Relaxed point defects in Y2TiO5 (Pnma)

Each is one defect in a periodic cell, named by the atoms that it adds and removes. Nearby atoms may have rearranged, and its site needn't be the most stable one. Unless it was free, the lattice is the bulk crystal's, which may come from another functional.

One interstitial B atom (BO60Ti12Y24, charge +3), loosely relaxed in r2SCAN:
97
Lattice="10.3399 0 0 0 11.0615 0 0 0 11.2424" pbc="T T T"
B 1.257 10.141 0.325
O 2.089 0.328 0.443
O 2.088 8.893 0.443
O 2.398 4.609 0.525
Y 3.864 2.835 0.696
Y 3.865 6.384 0.694
Y 4.071 10.14 1.033
O 5.137 1.001 1.206
O 5.139 4.61 1.189
O 5.138 8.217 1.206
Ti 8.593 10.142 1.244
O 7.968 0.906 1.261
Ti 8.601 2.776 1.303
O 7.972 4.612 1.274
Ti 8.6 6.447 1.302
O 7.967 8.317 1.262
O 0.153 10.142 1.343
O 0.006 2.742 1.701
O 0.005 6.481 1.701
Y 1.237 4.61 2.516
O 2.581 2.72 2.593
O 2.581 6.5 2.591
Y 1.212 0.983 2.659
Y 1.211 8.238 2.659
O 2.43 10.141 2.734
O 7.739 2.768 2.992
O 7.74 6.454 2.993
O 7.839 10.141 2.992
Y 6.456 0.939 3.123
Y 6.414 4.611 3.125
Y 6.456 8.282 3.124
O 5.054 10.141 3.59
O 5.146 2.756 3.91
O 5.144 6.465 3.909
O 2.789 4.61 4.34
Ti 3.385 10.139 4.348
O 2.766 0.932 4.405
Ti 3.423 2.758 4.352
O 10.318 4.61 4.382
Ti 3.421 6.461 4.351
O 2.765 8.286 4.403
O 10.315 0.904 4.477
O 10.315 8.316 4.477
Y 8.964 2.796 4.955
Y 8.964 6.424 4.956
Y 8.939 10.141 5.025
O 7.529 0.917 5.115
O 7.505 4.61 5.097
O 7.529 8.304 5.116
O 2.868 2.747 6.202
O 2.869 6.473 6.202
O 2.908 10.139 6.176
Y 1.415 4.61 6.264
Y 1.374 0.93 6.375
Y 1.374 8.289 6.375
O 0.055 2.847 6.715
O 0.055 6.374 6.716
O 0.058 10.14 6.79
Ti 6.994 0.952 6.944
O 7.588 2.786 6.877
Ti 6.909 4.609 6.912
O 7.587 6.434 6.877
Ti 6.993 8.268 6.944
O 7.522 10.141 6.922
O 5.251 0.997 7.347
O 5.251 8.222 7.347
O 5.177 4.61 7.36
Y 4.27 10.14 8.025
Y 3.996 2.769 8.187
Y 3.996 6.451 8.186
O 2.761 0.703 8.418
O 2.646 4.61 8.352
O 2.76 8.515 8.42
O 7.822 0.922 8.648
Y 9.091 2.835 8.638
O 7.715 4.61 8.625
Y 9.089 6.384 8.637
O 7.823 8.299 8.648
Y 9.231 10.142 8.729
O 0.138 1.156 8.934
O 0.138 8.063 8.934
O 0.032 4.61 9.531
Ti 1.652 0.967 9.813
Ti 1.651 8.25 9.814
Ti 1.75 4.609 9.981
O 2.34 2.682 10.109
O 5.227 2.787 10.092
O 5.227 6.432 10.091
O 2.338 6.535 10.11
O 0.824 10.14 10.185
O 5.107 10.141 10.17
Y 6.589 0.956 10.57
Y 6.631 4.61 10.591
Y 6.588 8.264 10.569
O 8.041 2.758 10.725
O 8.041 6.464 10.724
O 7.99 10.141 10.733

One interstitial B atom (BO60Ti12Y24, charge +1), loosely relaxed in r2SCAN:
97
Lattice="10.3399 0 0 0 11.0615 0 0 0 11.2424" pbc="T T T"
B 1.077 10.119 0.353
O 1.849 0.328 0.534
O 2.387 4.609 0.543
O 1.875 8.863 0.538
Y 3.837 2.831 0.673
Y 3.836 6.395 0.675
Y 3.915 10.148 0.667
O 5.033 0.943 1.173
O 5.131 4.613 1.179
O 5.025 8.286 1.174
O 7.879 0.909 1.283
Ti 8.564 2.766 1.332
O 7.939 4.612 1.304
Ti 8.562 6.451 1.332
O 7.865 8.31 1.283
Ti 8.518 10.134 1.271
O 0.026 10.113 1.421
O 10.293 2.751 1.769
O 10.291 6.467 1.77
Y 1.206 4.608 2.513
O 2.545 2.715 2.565
O 2.545 6.503 2.568
Y 1.199 0.966 2.661
Y 1.194 8.252 2.67
O 2.452 10.138 2.721
O 7.692 2.756 3.018
O 7.694 6.466 3.02
O 7.757 10.14 3.02
Y 6.378 0.918 3.131
Y 6.391 4.613 3.131
Y 6.376 8.301 3.132
O 5.108 10.14 3.838
O 5.12 2.767 3.871
O 5.118 6.455 3.879
Ti 3.394 2.768 4.317
O 2.74 4.609 4.275
Ti 3.392 6.451 4.321
Ti 3.376 10.138 4.339
O 2.75 0.948 4.397
O 10.291 4.608 4.412
O 2.746 8.268 4.401
O 10.252 0.912 4.45
O 10.252 8.307 4.462
Y 8.932 2.781 4.971
Y 8.932 6.437 4.973
Y 8.908 10.142 5.026
O 7.481 0.925 5.123
O 7.484 4.61 5.116
O 7.482 8.297 5.124
O 2.882 2.816 6.144
O 2.877 6.4 6.148
O 2.853 10.139 6.143
Y 1.378 0.934 6.347
Y 1.412 4.606 6.252
Y 1.375 8.284 6.364
O 0.062 2.825 6.749
O 0.061 6.387 6.747
O 0.051 10.146 6.753
O 7.615 2.778 6.905
O 7.612 6.443 6.905
O 7.563 10.142 6.937
Ti 6.978 0.944 6.964
Ti 6.945 4.609 6.957
Ti 6.976 8.277 6.964
O 5.25 0.976 7.381
O 5.221 4.609 7.401
O 5.248 8.244 7.379
Y 4.101 10.141 8.068
O 2.686 0.911 8.178
Y 3.955 2.753 8.2
Y 3.953 6.466 8.193
O 2.694 8.313 8.188
O 2.642 4.603 8.348
O 7.811 4.612 8.644
O 7.817 0.945 8.66
Y 9.169 2.783 8.685
Y 9.167 6.444 8.682
O 7.813 8.279 8.661
Y 9.201 10.142 8.717
O 0.127 8.255 9.02
O 0.121 0.971 9.054
O 0.06 4.619 9.557
Ti 1.737 0.737 9.822
Ti 1.725 8.514 9.825
O 2.846 10.151 9.849
Ti 1.779 4.64 9.995
O 2.371 2.607 10.14
O 5.254 2.797 10.095
O 5.245 6.43 10.091
O 2.352 6.589 10.132
O 5.389 10.142 10.107
Y 6.602 0.947 10.56
Y 6.641 4.614 10.575
Y 6.595 8.273 10.56
O 8.075 2.768 10.746
O 8.077 6.459 10.744
O 8.063 10.14 10.736

One interstitial B atom (BO60Ti12Y24, charge +2, atomic moments summing to 0.9 μB), loosely relaxed in r2SCAN:
97
Lattice="10.3399 0 0 0 11.0615 0 0 0 11.2424" pbc="T T T"
B 1.259 10.141 0.348
O 2.097 0.326 0.459
O 2.414 4.609 0.545
O 2.097 8.895 0.459
Y 3.853 2.845 0.683
Y 3.853 6.374 0.683
Y 4.064 10.14 1.03
O 5.132 1.002 1.209
O 5.152 4.61 1.192
O 5.131 8.217 1.209
O 7.952 0.924 1.268
Ti 8.603 2.772 1.297
O 7.97 4.611 1.271
Ti 8.603 6.45 1.296
O 7.95 8.297 1.268
Ti 8.588 10.141 1.257
O 0.169 10.141 1.377
O 0.013 2.74 1.695
O 0.013 6.482 1.695
Y 1.25 4.61 2.509
O 2.585 2.711 2.592
O 2.584 6.509 2.591
Y 1.211 0.975 2.665
Y 1.209 8.246 2.665
O 2.438 10.142 2.74
O 7.746 2.775 2.998
O 7.746 6.446 2.999
O 7.818 10.141 3.003
Y 6.46 0.946 3.123
Y 6.418 4.611 3.121
Y 6.46 8.275 3.123
O 5.058 10.141 3.596
O 5.15 2.757 3.917
O 5.149 6.464 3.916
O 2.798 4.611 4.333
O 2.769 0.93 4.408
Ti 3.423 2.757 4.352
O 10.318 4.609 4.37
Ti 3.422 6.464 4.351
O 2.766 8.289 4.406
Ti 3.389 10.14 4.353
O 10.308 0.905 4.476
O 10.307 8.315 4.476
Y 8.968 2.797 4.958
Y 8.968 6.422 4.958
Y 8.937 10.141 5.027
O 7.531 0.921 5.115
O 7.508 4.61 5.098
O 7.531 8.3 5.115
O 2.868 2.747 6.196
O 2.868 6.474 6.196
O 2.9 10.139 6.176
Y 1.426 4.61 6.26
Y 1.373 0.93 6.388
Y 1.373 8.289 6.389
O 0.056 2.854 6.71
O 0.056 6.365 6.71
O 0.055 10.141 6.782
Ti 6.992 0.951 6.943
O 7.593 2.786 6.878
Ti 6.908 4.609 6.912
O 7.593 6.433 6.878
Ti 6.992 8.268 6.943
O 7.522 10.141 6.919
O 5.251 0.996 7.339
O 5.251 8.223 7.339
O 5.178 4.609 7.353
Y 4.246 10.139 8.032
Y 3.976 2.765 8.195
Y 3.975 6.454 8.195
O 2.65 4.609 8.32
O 2.77 0.719 8.389
O 2.77 8.498 8.389
O 7.81 0.924 8.648
Y 9.101 2.83 8.639
O 7.714 4.61 8.623
Y 9.101 6.391 8.639
O 7.81 8.297 8.647
Y 9.231 10.141 8.738
O 0.135 1.137 8.9
O 0.134 8.084 8.897
O 0.024 4.61 9.496
Ti 1.645 0.951 9.821
Ti 1.643 8.268 9.821
Ti 1.75 4.609 9.979
O 2.342 2.684 10.116
O 5.228 2.788 10.09
O 5.228 6.432 10.09
O 2.34 6.532 10.117
O 0.799 10.141 10.222
O 5.116 10.14 10.177
Y 6.599 0.959 10.577
Y 6.629 4.611 10.593
Y 6.598 8.261 10.577
O 8.046 2.763 10.717
O 8.046 6.459 10.717
O 7.984 10.141 10.722
